Relaxed structures from a DFT study of these cases:
- the reaction ZnCl2* + CO(g) → ZnCl2(CO)* at a top Zn atom (originally bonded to 3 O) on bare wurtzite ZnO(10-10)
- a top Zn atom (originally bonded to 3 O) carrying 2 Cl (the surface has 2 H on its O atoms) on bare wurtzite ZnO(10-10)
- a top Zn atom (originally bonded to 3 O) carrying 2 Cl and 1 CO (the surface has 2 H on its O atoms) on bare wurtzite ZnO(10-10)
- the etch reaction ZnO(s) + 2 HCl(g) + CO(g) → ZnCl2(CO)(g) + H2O(g) of bulk ZnO (P63mc)
- the reaction Zn* + 2 HCl(g) + CO(g) → Zn vacancy holding 2 H + ZnCl2(CO)(g) at a top Zn atom (originally bonded to 3 O) on bare wurtzite ZnO(10-10)
- the reaction ZnCl2(CO)* + 2 H* (on O) → Zn vacancy holding 2 H + ZnCl2(CO)(g) at a top Zn atom (originally bonded to 3 O) on bare wurtzite ZnO(10-10)

They can include metastable forms and reference structures, such as a clean host or a free molecule. Learned potentials proposed many of the starting structures, and made any amorphous part.

A molecule (1 C, 2 Cl, 1 O and 1 Zn atoms), relaxed in r2SCAN+rVV10:
5
pbc="F F F"
Zn 0.066 -0.769 -0.661
Cl -1.214 -0.069 -2.154
Cl 1.395 -2.028 0.343
C -0.085 1.007 0.874
O -0.163 1.859 1.598

A slab (2 H, 64 O and 63 Zn atoms), relaxed in r2SCAN+rVV10 with the first 64 atoms held:
129
Lattice="12.232 0 0 -5.4269 10.9622 0 0 0 30" pbc="T T F"
O 2.527 0.332 6
O 8.643 0.332 6
O 4.228 3.072 6
O 10.344 3.072 6
O -0.187 5.813 6
O 5.929 5.813 6
O 1.514 8.554 6
O 7.63 8.554 6
Zn 0.992 1.289 6.344
Zn 7.108 1.289 6.344
Zn 2.693 4.03 6.344
Zn 8.809 4.03 6.344
Zn -1.722 6.77 6.344
Zn 4.394 6.77 6.344
Zn -0.02 9.511 6.344
Zn 6.096 9.511 6.344
Zn 3.892 1.382 6.815
Zn 10.008 1.382 6.815
Zn -0.522 4.123 6.815
Zn 5.593 4.123 6.815
Zn 1.179 6.863 6.815
Zn 7.295 6.863 6.815
Zn -3.236 9.604 6.815
Zn 2.88 9.604 6.815
O 5.562 0.35 6.964
O 11.678 0.35 6.964
O 1.147 3.091 6.964
O 7.263 3.091 6.964
O 2.848 5.832 6.964
O 8.964 5.832 6.964
O -1.566 8.572 6.964
O 4.55 8.572 6.964
O 3.349 1.715 8.765
O 9.465 1.715 8.765
O -1.066 4.455 8.765
O 5.05 4.455 8.765
O 0.635 7.196 8.765
O 6.751 7.196 8.765
O -3.779 9.936 8.765
O 2.336 9.936 8.765
Zn 6.102 0.01 8.878
Zn 12.218 0.01 8.878
Zn 1.687 2.75 8.878
Zn 7.803 2.75 8.878
Zn 3.389 5.491 8.878
Zn 9.505 5.491 8.878
Zn -1.026 8.231 8.878
Zn 5.09 8.231 8.878
Zn 3.021 0.02 9.675
Zn 9.136 0.02 9.675
Zn 4.722 2.76 9.675
Zn 10.838 2.76 9.675
Zn 0.307 5.501 9.675
Zn 6.423 5.501 9.675
Zn 2.008 8.242 9.675
Zn 8.124 8.242 9.675
O 0.285 1.722 9.758
O 6.401 1.722 9.758
O 1.986 4.463 9.758
O 8.102 4.463 9.758
O -2.428 7.203 9.758
O 3.688 7.203 9.758
O -0.727 9.944 9.758
O 5.389 9.944 9.758
O 7.586 8.585 11.535
O 2.49 0.314 11.563
O 8.601 0.366 11.559
Zn 0.818 1.359 11.646
O 4.197 3.08 11.567
O 10.304 3.092 11.552
Zn 2.517 4.122 11.637
Zn 8.633 4.125 11.635
O -0.216 5.821 11.56
O 5.904 5.845 11.575
Zn -1.879 6.87 11.627
Zn 4.216 6.885 11.64
O 1.477 8.581 11.553
Zn -0.207 9.624 11.641
Zn 5.916 9.631 11.645
Zn 6.92 1.405 11.651
Zn 10.012 1.381 12.444
Zn -0.504 4.097 12.426
Zn 5.583 4.126 12.442
Zn 1.183 6.865 12.429
Zn 7.334 6.881 12.384
Zn 2.862 9.621 12.442
Zn 3.87 1.36 12.452
O 1.151 3.066 12.544
O 2.845 5.826 12.535
O -1.57 8.553 12.547
Zn -3.272 9.574 12.526
O 11.663 0.349 12.576
O 5.554 0.351 12.56
O 7.252 3.108 12.562
O 8.967 5.833 12.555
O 4.533 8.581 12.553
O 9.443 1.766 14.347
O -1.086 4.417 14.322
O 0.641 7.228 14.327
O 6.798 7.286 14.334
O 3.34 1.699 14.366
O 5.045 4.493 14.36
Zn 9.469 5.441 14.446
Zn -1.027 8.316 14.45
O -3.804 9.795 14.373
O 2.311 9.953 14.355
Zn 6.061 0.034 14.523
Zn 1.675 2.747 14.502
Zn 7.781 2.798 14.518
Zn 3.338 5.492 14.484
Zn 5.045 8.309 14.496
Zn -5.385 10.881 14.543
H 7.497 7.891 14.662
Zn -1.183 2.608 14.953
Zn 4.868 2.664 14.96
Zn 0.407 5.435 14.96
Zn 6.557 5.451 14.99
Zn 2.196 8.139 14.957
Zn -2.353 10.824 14.968
Zn 3.842 10.934 14.963
O 0.338 1.657 15.32
O 6.421 1.735 15.319
O 1.954 4.466 15.287
O 8.089 4.507 15.348
O 3.742 7.176 15.293
O -0.741 9.963 15.339
O 5.361 9.971 15.337
O -2.073 6.981 15.389
H -2.56 7.303 16.151

A slab (2 H, 64 O and 63 Zn atoms), relaxed in r2SCAN+rVV10 with the first 64 atoms held:
129
Lattice="12.232 0 0 -5.4269 10.9622 0 0 0 30" pbc="T T F"
O 2.527 0.332 6
O 8.643 0.332 6
O 4.228 3.072 6
O 10.344 3.072 6
O -0.187 5.813 6
O 5.929 5.813 6
O 1.514 8.554 6
O 7.63 8.554 6
Zn 0.992 1.289 6.344
Zn 7.108 1.289 6.344
Zn 2.693 4.03 6.344
Zn 8.809 4.03 6.344
Zn -1.722 6.77 6.344
Zn 4.394 6.77 6.344
Zn -0.02 9.511 6.344
Zn 6.096 9.511 6.344
Zn 3.892 1.382 6.815
Zn 10.008 1.382 6.815
Zn -0.522 4.123 6.815
Zn 5.593 4.123 6.815
Zn 1.179 6.863 6.815
Zn 7.295 6.863 6.815
Zn -3.236 9.604 6.815
Zn 2.88 9.604 6.815
O 5.562 0.35 6.964
O 11.678 0.35 6.964
O 1.147 3.091 6.964
O 7.263 3.091 6.964
O 2.848 5.832 6.964
O 8.964 5.832 6.964
O -1.566 8.572 6.964
O 4.55 8.572 6.964
O 3.349 1.715 8.765
O 9.465 1.715 8.765
O -1.066 4.455 8.765
O 5.05 4.455 8.765
O 0.635 7.196 8.765
O 6.751 7.196 8.765
O -3.779 9.936 8.765
O 2.336 9.936 8.765
Zn 6.102 0.01 8.878
Zn 12.218 0.01 8.878
Zn 1.687 2.75 8.878
Zn 7.803 2.75 8.878
Zn 3.389 5.491 8.878
Zn 9.505 5.491 8.878
Zn -1.026 8.231 8.878
Zn 5.09 8.231 8.878
Zn 3.021 0.02 9.675
Zn 9.136 0.02 9.675
Zn 4.722 2.76 9.675
Zn 10.838 2.76 9.675
Zn 0.307 5.501 9.675
Zn 6.423 5.501 9.675
Zn 2.008 8.242 9.675
Zn 8.124 8.242 9.675
O 0.285 1.722 9.758
O 6.401 1.722 9.758
O 1.986 4.463 9.758
O 8.102 4.463 9.758
O -2.428 7.203 9.758
O 3.688 7.203 9.758
O -0.727 9.944 9.758
O 5.389 9.944 9.758
O 7.602 8.569 11.541
O 2.488 0.328 11.559
O 8.598 0.359 11.562
Zn 0.829 1.379 11.637
Zn 6.911 1.403 11.641
O 4.195 3.09 11.572
O 10.312 3.102 11.556
Zn 8.621 4.139 11.632
O -0.213 5.826 11.559
O 5.912 5.844 11.56
Zn -1.897 6.871 11.631
Zn 4.235 6.866 11.638
O 1.472 8.566 11.556
Zn -0.21 9.618 11.633
Zn 5.944 9.597 11.625
Zn 2.516 4.135 11.654
Zn 10.012 1.391 12.405
Zn -0.518 4.123 12.444
Zn 1.176 6.857 12.444
Zn 2.87 9.595 12.405
O 5.55 0.346 12.55
Zn 3.866 1.371 12.456
O 7.254 3.092 12.55
Zn 5.589 4.147 12.458
O 8.97 5.819 12.529
Zn 7.318 6.898 12.519
O -1.561 8.559 12.531
Zn -3.261 9.564 12.521
O 11.652 0.338 12.561
O 1.139 3.075 12.577
O 2.853 5.837 12.579
O 4.542 8.592 12.561
O 9.498 1.737 14.337
O 6.77 7.172 14.349
O 2.333 9.898 14.336
Zn 0.135 0.04 14.409
O 3.378 1.699 14.388
O 5.079 4.439 14.388
O -1.092 4.506 14.354
O 0.582 7.198 14.354
Zn 5.129 8.083 14.405
O -3.747 9.937 14.351
Zn 1.707 2.724 14.531
Zn 7.8 2.776 14.479
Zn 3.42 5.484 14.532
Zn 9.433 5.524 14.462
Zn -1.087 8.273 14.464
Zn 0.647 10.956 14.478
Zn 3.754 10.956 14.901
Zn 4.94 2.627 14.973
Zn -1.206 2.712 14.966
Zn 0.494 5.385 14.952
Zn 6.645 5.433 14.994
Zn 2.142 8.095 14.964
Zn -2.242 10.818 14.996
O -2.509 7.25 15.245
H -3.329 7.761 15.155
O 0.284 1.699 15.342
O 6.488 1.663 15.304
O 2.023 4.439 15.323
O 8.158 4.419 15.349
O 3.712 7.214 15.344
O 5.369 9.955 15.312
O -0.665 9.907 15.351
H 5.589 9.816 16.24

A slab (2 H, 64 O and 63 Zn atoms), relaxed in r2SCAN+rVV10 with the first 64 atoms held:
129
Lattice="12.232 0 0 -5.4269 10.9622 0 0 0 30" pbc="T T F"
O 2.527 0.332 6
O 8.643 0.332 6
O 4.228 3.072 6
O 10.344 3.072 6
O -0.187 5.813 6
O 5.929 5.813 6
O 1.514 8.554 6
O 7.63 8.554 6
Zn 0.992 1.289 6.344
Zn 7.108 1.289 6.344
Zn 2.693 4.03 6.344
Zn 8.809 4.03 6.344
Zn -1.722 6.77 6.344
Zn 4.394 6.77 6.344
Zn -0.02 9.511 6.344
Zn 6.096 9.511 6.344
Zn 3.892 1.382 6.815
Zn 10.008 1.382 6.815
Zn -0.522 4.123 6.815
Zn 5.593 4.123 6.815
Zn 1.179 6.863 6.815
Zn 7.295 6.863 6.815
Zn -3.236 9.604 6.815
Zn 2.88 9.604 6.815
O 5.562 0.35 6.964
O 11.678 0.35 6.964
O 1.147 3.091 6.964
O 7.263 3.091 6.964
O 2.848 5.832 6.964
O 8.964 5.832 6.964
O -1.566 8.572 6.964
O 4.55 8.572 6.964
O 3.349 1.715 8.765
O 9.465 1.715 8.765
O -1.066 4.455 8.765
O 5.05 4.455 8.765
O 0.635 7.196 8.765
O 6.751 7.196 8.765
O -3.779 9.936 8.765
O 2.336 9.936 8.765
Zn 6.102 0.01 8.878
Zn 12.218 0.01 8.878
Zn 1.687 2.75 8.878
Zn 7.803 2.75 8.878
Zn 3.389 5.491 8.878
Zn 9.505 5.491 8.878
Zn -1.026 8.231 8.878
Zn 5.09 8.231 8.878
Zn 3.021 0.02 9.675
Zn 9.136 0.02 9.675
Zn 4.722 2.76 9.675
Zn 10.838 2.76 9.675
Zn 0.307 5.501 9.675
Zn 6.423 5.501 9.675
Zn 2.008 8.242 9.675
Zn 8.124 8.242 9.675
O 0.285 1.722 9.758
O 6.401 1.722 9.758
O 1.986 4.463 9.758
O 8.102 4.463 9.758
O -2.428 7.203 9.758
O 3.688 7.203 9.758
O -0.727 9.944 9.758
O 5.389 9.944 9.758
O 7.593 8.564 11.543
O 2.489 0.333 11.555
O 8.607 0.371 11.551
Zn 6.924 1.407 11.639
O 4.191 3.095 11.573
O 10.31 3.087 11.556
Zn 2.51 4.124 11.635
Zn 8.625 4.122 11.634
O -0.228 5.816 11.557
O 5.907 5.831 11.551
Zn -1.914 6.868 11.63
Zn 4.259 6.883 11.628
O 1.479 8.58 11.568
Zn -0.213 9.631 11.635
Zn 5.941 9.619 11.642
Zn 0.816 1.369 11.662
Zn 10.037 1.368 12.43
Zn -0.529 4.107 12.444
Zn 5.6 4.136 12.446
Zn 1.151 6.862 12.411
Zn 2.894 9.62 12.402
O 5.552 0.36 12.547
Zn 3.862 1.372 12.455
O 8.964 5.809 12.534
Zn 7.313 6.888 12.505
O -1.57 8.561 12.516
Zn -3.286 9.582 12.528
O 11.677 0.331 12.596
O 1.147 3.088 12.582
O 7.251 3.092 12.564
O 2.843 5.859 12.551
O 4.536 8.574 12.577
O 9.463 1.734 14.326
O 6.708 7.115 14.321
O 0.581 7.155 14.349
O 2.368 9.971 14.327
O 3.375 1.697 14.387
O 5.055 4.449 14.382
O -1.104 4.477 14.355
Zn 3.373 5.396 14.389
Zn -1.107 8.264 14.434
Zn 5.292 8.319 14.433
O -3.724 9.939 14.362
Zn 6.099 0.046 14.473
Zn 1.696 2.706 14.536
Zn 7.797 2.752 14.502
Zn 9.428 5.5 14.464
Zn -5.351 10.895 14.604
Zn 2.003 8.237 14.881
Zn 4.913 2.64 14.986
Zn -1.225 2.659 14.961
Zn 0.468 5.338 14.96
Zn 6.65 5.396 14.984
Zn -2.212 10.807 14.991
Zn 3.912 10.918 14.959
H -3.306 7.749 15.195
O 0.293 1.705 15.345
O 6.453 1.696 15.347
O 2.034 4.447 15.341
O -2.491 7.225 15.251
O 3.635 7.234 15.31
O -0.617 9.886 15.31
O 8.155 4.406 15.369
O 5.39 9.933 15.392
H 3.801 7.126 16.254
